Relaxed structures from a DFT study of MoOF4 adsorbed on Mo(110) precovered with 10.7 H per nm²

They can include metastable forms and reference structures, such as a clean host or a free molecule. Learned potentials proposed many of the starting structures, and made any amorphous part.

A slab (F4H12Mo65O), relaxed in rev-vdW-DF2 with the first 32 atoms held:
82
Lattice="10.9074 0 0 -3.6358 10.2836 0 0 0 22.5" pbc="T T F"
Mo 0 0 6
Mo 2.727 0 6
Mo 5.454 0 6
Mo 8.181 0 6
Mo -0.909 2.571 6
Mo 1.818 2.571 6
Mo 4.545 2.571 6
Mo 7.272 2.571 6
Mo -1.818 5.142 6
Mo 0.909 5.142 6
Mo 3.636 5.142 6
Mo 6.363 5.142 6
Mo -2.727 7.713 6
Mo 0 7.713 6
Mo 2.727 7.713 6
Mo 5.454 7.713 6
Mo 0.909 1.285 8.226
Mo 3.636 1.285 8.226
Mo 6.363 1.285 8.226
Mo 9.089 1.285 8.226
Mo 0 3.856 8.226
Mo 2.727 3.856 8.226
Mo 5.454 3.856 8.226
Mo 8.181 3.856 8.226
Mo -0.909 6.427 8.226
Mo 1.818 6.427 8.226
Mo 4.545 6.427 8.226
Mo 7.272 6.427 8.226
Mo -1.818 8.998 8.226
Mo 0.909 8.998 8.226
Mo 3.636 8.998 8.226
Mo 6.363 8.998 8.226
Mo 3.65 5.14 10.448
Mo 5.459 7.716 10.45
Mo 8.177 7.673 10.43
Mo 0.008 0 10.463
Mo 2.737 0 10.471
Mo 5.454 0.007 10.462
Mo 1.847 2.543 10.491
Mo -0.883 2.554 10.469
Mo 4.558 2.57 10.452
Mo 7.282 2.567 10.458
Mo -1.807 5.127 10.459
Mo 0.918 5.134 10.469
Mo 6.364 5.128 10.457
Mo 0.005 7.7 10.475
Mo 2.728 7.721 10.468
Mo 4.556 10.279 10.451
Mo 6.406 1.284 12.602
Mo 9.141 1.256 12.642
Mo 2.821 3.833 12.621
Mo 5.512 3.847 12.607
Mo 0.057 3.864 12.65
Mo 1.919 6.385 12.646
Mo 7.335 6.394 12.633
Mo -1.831 8.995 12.593
Mo 6.396 8.95 12.639
Mo 3.719 1.27 12.724
Mo 8.256 3.842 12.667
Mo -0.817 6.422 12.713
Mo 4.601 6.401 12.658
Mo 0.912 8.981 12.697
Mo 3.633 8.991 12.657
Mo 0.963 1.256 12.766
H 10.302 0.286 13.736
H 7.664 0.371 13.716
H 6.781 2.939 13.713
H 9.537 2.926 13.748
H 1.382 3.045 13.715
H 5.89 5.496 13.723
H 7.639 8.013 13.72
H 2.249 8.062 13.735
H 4.934 8.072 13.728
H 0.465 5.488 13.757
H 3.185 5.485 13.751
H 8.589 5.51 13.758
O -0.546 8.132 13.969
F 3.819 1.429 14.82
Mo -0.872 9.964 14.88
F 1.276 1.03 14.954
F 0.675 9.439 15.837
F -2.144 8.971 15.862

A slab (F4H12Mo65O), relaxed in rev-vdW-DF2 with the first 32 atoms held:
82
Lattice="10.9074 0 0 -3.6358 10.2836 0 0 0 22.5" pbc="T T F"
Mo 0 0 6
Mo 2.727 0 6
Mo 5.454 0 6
Mo 8.181 0 6
Mo -0.909 2.571 6
Mo 1.818 2.571 6
Mo 4.545 2.571 6
Mo 7.272 2.571 6
Mo -1.818 5.142 6
Mo 0.909 5.142 6
Mo 3.636 5.142 6
Mo 6.363 5.142 6
Mo -2.727 7.713 6
Mo 0 7.713 6
Mo 2.727 7.713 6
Mo 5.454 7.713 6
Mo 0.909 1.285 8.226
Mo 3.636 1.285 8.226
Mo 6.363 1.285 8.226
Mo 9.089 1.285 8.226
Mo 0 3.856 8.226
Mo 2.727 3.856 8.226
Mo 5.454 3.856 8.226
Mo 8.181 3.856 8.226
Mo -0.909 6.427 8.226
Mo 1.818 6.427 8.226
Mo 4.545 6.427 8.226
Mo 7.272 6.427 8.226
Mo -1.818 8.998 8.226
Mo 0.909 8.998 8.226
Mo 3.636 8.998 8.226
Mo 6.363 8.998 8.226
Mo 7.28 2.584 10.447
Mo -2.716 7.705 10.447
Mo 0.001 7.697 10.44
Mo 8.189 0.023 10.458
Mo -0.903 2.571 10.468
Mo 1.82 2.564 10.456
Mo 4.566 2.554 10.476
Mo -1.805 5.137 10.455
Mo 0.915 5.137 10.471
Mo 3.648 5.129 10.454
Mo 6.358 5.14 10.456
Mo 2.732 7.694 10.453
Mo 5.448 7.7 10.473
Mo -3.629 10.27 10.466
Mo -0.89 10.262 10.474
Mo 1.845 10.261 10.485
Mo 9.123 1.254 12.637
Mo 8.217 3.826 12.644
Mo 5.511 3.869 12.643
Mo 1.832 6.37 12.561
Mo 7.298 6.424 12.643
Mo -1.747 8.953 12.642
Mo 6.421 9.016 12.597
Mo 6.42 1.209 12.698
Mo 0.979 1.271 12.674
Mo 3.643 1.277 12.672
Mo 0.04 3.815 12.68
Mo 2.754 3.779 12.655
Mo -0.865 6.411 12.656
Mo 4.596 6.422 12.696
Mo 3.705 8.941 12.712
Mo 1.003 8.993 12.698
H 3.121 5.415 13.645
H 10.431 0.362 13.715
H 9.488 2.933 13.747
H 4.076 2.955 13.748
H 6.796 2.993 13.711
H 0.408 5.499 13.735
H 8.595 5.507 13.709
H 7.665 8.072 13.711
H 2.191 0.318 13.775
H 1.288 2.927 13.802
H 5.893 5.528 13.774
H -0.483 8.053 13.751
O 4.939 0.322 13.969
F 4.081 7.703 14.422
Mo 3.12 9.899 14.964
F 6.662 1.43 15.527
F 1.853 8.715 15.702
F 4.722 9.786 15.912

A slab (F4H12Mo65O), relaxed in rev-vdW-DF2 with the first 32 atoms held:
82
Lattice="10.9074 0 0 -3.6358 10.2836 0 0 0 22.5" pbc="T T F"
Mo 0 0 6
Mo 2.727 0 6
Mo 5.454 0 6
Mo 8.181 0 6
Mo -0.909 2.571 6
Mo 1.818 2.571 6
Mo 4.545 2.571 6
Mo 7.272 2.571 6
Mo -1.818 5.142 6
Mo 0.909 5.142 6
Mo 3.636 5.142 6
Mo 6.363 5.142 6
Mo -2.727 7.713 6
Mo 0 7.713 6
Mo 2.727 7.713 6
Mo 5.454 7.713 6
Mo 0.909 1.285 8.226
Mo 3.636 1.285 8.226
Mo 6.363 1.285 8.226
Mo 9.089 1.285 8.226
Mo 0 3.856 8.226
Mo 2.727 3.856 8.226
Mo 5.454 3.856 8.226
Mo 8.181 3.856 8.226
Mo -0.909 6.427 8.226
Mo 1.818 6.427 8.226
Mo 4.545 6.427 8.226
Mo 7.272 6.427 8.226
Mo -1.818 8.998 8.226
Mo 0.909 8.998 8.226
Mo 3.636 8.998 8.226
Mo 6.363 8.998 8.226
Mo 3.648 5.14 10.448
Mo 6.374 5.132 10.448
Mo 8.18 7.671 10.423
Mo 4.555 10.276 10.45
Mo 2.738 0.009 10.477
Mo 5.456 0.008 10.466
Mo -0.878 2.549 10.469
Mo 1.842 2.548 10.491
Mo 4.556 2.574 10.466
Mo 7.282 2.567 10.467
Mo -1.804 5.124 10.459
Mo 0.913 5.134 10.464
Mo 0.001 7.706 10.471
Mo 2.722 7.722 10.464
Mo 5.46 7.716 10.456
Mo -3.626 10.279 10.451
Mo 9.178 1.228 12.631
Mo 6.405 1.262 12.614
Mo 2.824 3.875 12.643
Mo 1.91 6.395 12.64
Mo 4.592 6.415 12.647
Mo 7.323 6.373 12.621
Mo -1.856 8.995 12.585
Mo 6.381 8.969 12.61
Mo 3.711 1.247 12.729
Mo 0.073 3.847 12.651
Mo 5.523 3.827 12.66
Mo 8.245 3.827 12.668
Mo -0.82 6.414 12.697
Mo 0.898 8.98 12.708
Mo 3.639 8.993 12.665
Mo 0.922 1.242 12.771
H 7.688 0.356 13.721
H 6.797 2.915 13.742
H 9.542 2.912 13.745
H 1.415 3.021 13.703
H 0.457 5.478 13.747
H 5.887 5.506 13.721
H 8.592 5.49 13.736
H 7.64 8.014 13.681
H 2.242 8.071 13.74
H 4.942 8.072 13.724
H 4.133 3.298 13.832
H 3.153 5.547 13.773
O -0.585 8.11 13.96
F 1.15 0.95 14.896
F 3.756 1.329 14.884
Mo -0.927 9.904 14.891
F -2.189 8.913 15.882
F 0.603 9.345 15.862

A slab (F4H12Mo65O), relaxed in rev-vdW-DF2 with the first 32 atoms held:
82
Lattice="10.9074 0 0 -3.6358 10.2836 0 0 0 22.5" pbc="T T F"
Mo 0 0 6
Mo 2.727 0 6
Mo 5.454 0 6
Mo 8.181 0 6
Mo -0.909 2.571 6
Mo 1.818 2.571 6
Mo 4.545 2.571 6
Mo 7.272 2.571 6
Mo -1.818 5.142 6
Mo 0.909 5.142 6
Mo 3.636 5.142 6
Mo 6.363 5.142 6
Mo -2.727 7.713 6
Mo 0 7.713 6
Mo 2.727 7.713 6
Mo 5.454 7.713 6
Mo 0.909 1.285 8.226
Mo 3.636 1.285 8.226
Mo 6.363 1.285 8.226
Mo 9.089 1.285 8.226
Mo 0 3.856 8.226
Mo 2.727 3.856 8.226
Mo 5.454 3.856 8.226
Mo 8.181 3.856 8.226
Mo -0.909 6.427 8.226
Mo 1.818 6.427 8.226
Mo 4.545 6.427 8.226
Mo 7.272 6.427 8.226
Mo -1.818 8.998 8.226
Mo 0.909 8.998 8.226
Mo 3.636 8.998 8.226
Mo 6.363 8.998 8.226
Mo 3.634 5.132 10.446
Mo 2.748 0 10.455
Mo 8.183 0.004 10.457
Mo -0.898 2.563 10.45
Mo 1.829 2.556 10.45
Mo 4.56 2.565 10.471
Mo 7.277 2.571 10.461
Mo -1.815 5.132 10.456
Mo 0.921 5.138 10.459
Mo 6.349 5.139 10.468
Mo -2.713 7.721 10.465
Mo 0.005 7.712 10.451
Mo 2.752 7.696 10.466
Mo 5.458 7.702 10.497
Mo -3.62 10.275 10.465
Mo 1.844 10.281 10.453
Mo 0.983 1.25 12.642
Mo 2.779 3.804 12.641
Mo 5.498 3.885 12.643
Mo -0.814 6.347 12.641
Mo 1.837 6.362 12.578
Mo 0.94 8.931 12.623
Mo 6.362 9.007 12.624
Mo 3.678 1.221 12.656
Mo 6.425 1.215 12.654
Mo 9.153 1.261 12.65
Mo 0.031 3.793 12.66
Mo 8.198 3.847 12.659
Mo 7.352 6.404 12.668
Mo -1.784 8.906 12.712
Mo 3.589 8.965 12.685
Mo 4.653 6.452 12.793
H 4.97 0.315 13.742
H 7.724 0.346 13.738
H 10.458 0.429 13.737
H 1.315 2.907 13.744
H 4.077 2.899 13.703
H 6.762 2.931 13.72
H 0.433 5.44 13.737
H 3.133 5.402 13.667
H 8.658 5.463 13.709
H 2.234 0.351 13.756
H 9.478 2.94 13.755
H -0.447 8.021 13.755
O 7.62 8.091 13.942
F 3.943 7.756 14.441
Mo 6.036 7.152 14.976
F 5.867 8.935 15.62
F 7.475 6.241 15.775
F 4.959 6.124 16.108

A slab (F4H12Mo65O), relaxed in rev-vdW-DF2 with the first 32 atoms held:
82
Lattice="10.9074 0 0 -3.6358 10.2836 0 0 0 22.5" pbc="T T F"
Mo 0 0 6
Mo 2.727 0 6
Mo 5.454 0 6
Mo 8.181 0 6
Mo -0.909 2.571 6
Mo 1.818 2.571 6
Mo 4.545 2.571 6
Mo 7.272 2.571 6
Mo -1.818 5.142 6
Mo 0.909 5.142 6
Mo 3.636 5.142 6
Mo 6.363 5.142 6
Mo -2.727 7.713 6
Mo 0 7.713 6
Mo 2.727 7.713 6
Mo 5.454 7.713 6
Mo 0.909 1.285 8.226
Mo 3.636 1.285 8.226
Mo 6.363 1.285 8.226
Mo 9.089 1.285 8.226
Mo 0 3.856 8.226
Mo 2.727 3.856 8.226
Mo 5.454 3.856 8.226
Mo 8.181 3.856 8.226
Mo -0.909 6.427 8.226
Mo 1.818 6.427 8.226
Mo 4.545 6.427 8.226
Mo 7.272 6.427 8.226
Mo -1.818 8.998 8.226
Mo 0.909 8.998 8.226
Mo 3.636 8.998 8.226
Mo 6.363 8.998 8.226
Mo 4.546 2.555 10.441
Mo 6.334 5.116 10.436
Mo 0.897 5.151 10.442
Mo 2.739 0.016 10.457
Mo 1.825 2.575 10.451
Mo 7.279 2.564 10.464
Mo 9.998 2.569 10.451
Mo -1.82 5.148 10.467
Mo 3.626 5.144 10.45
Mo -2.725 7.714 10.464
Mo -0.014 7.724 10.484
Mo 2.748 7.7 10.46
Mo 5.476 7.686 10.485
Mo -3.61 10.278 10.462
Mo 1.829 10.277 10.466
Mo 4.57 10.277 10.464
Mo 5.477 3.84 12.615
Mo 8.209 3.837 12.619
Mo 0.006 3.851 12.62
Mo 2.747 3.865 12.609
Mo 7.303 6.332 12.631
Mo 1.889 6.455 12.639
Mo 0.927 9.01 12.618
Mo 3.65 9.02 12.626
Mo 9.152 1.224 12.656
Mo 0.969 1.311 12.65
Mo 3.653 1.253 12.654
Mo 6.378 1.257 12.683
Mo -0.862 6.448 12.667
Mo 6.399 8.995 12.714
Mo 4.587 6.385 12.784
Mo -1.771 8.991 12.75
H 0.498 5.461 13.624
H 4.063 2.906 13.652
H 6.731 2.912 13.721
H 9.491 2.936 13.716
H 1.272 2.997 13.725
H 2.218 8.103 13.723
H 4.912 0.381 13.775
H 7.683 0.356 13.761
H 10.444 0.398 13.777
H 3.044 5.567 13.808
H 2.283 0.921 13.906
H 5.151 5.054 13.985
O 6.057 7.412 13.972
F 7.577 5.579 14.712
Mo 8.052 7.566 14.758
F -1.116 6.657 14.927
F -1.594 9.154 14.878
F 7.094 8.615 16.009
